Relaxed crystal structures

InAsTe3 (Cm), relaxed in r2SCAN:
{"group": "Cm", "cell": {"a": 15.393, "b": 4.191, "c": 5.774, "beta": 98.96}, "sites": [["In", "2a", 0, 0, 0], ["As", "2a", 0.2588, 0, 0.0457], ["Te", "2a", 0.4901, 0, 0.6844], ["Te", "2a", 0.8547, 0, 0.2695], ["Te", "2a", 0.1496, 0, 0.3416]]}
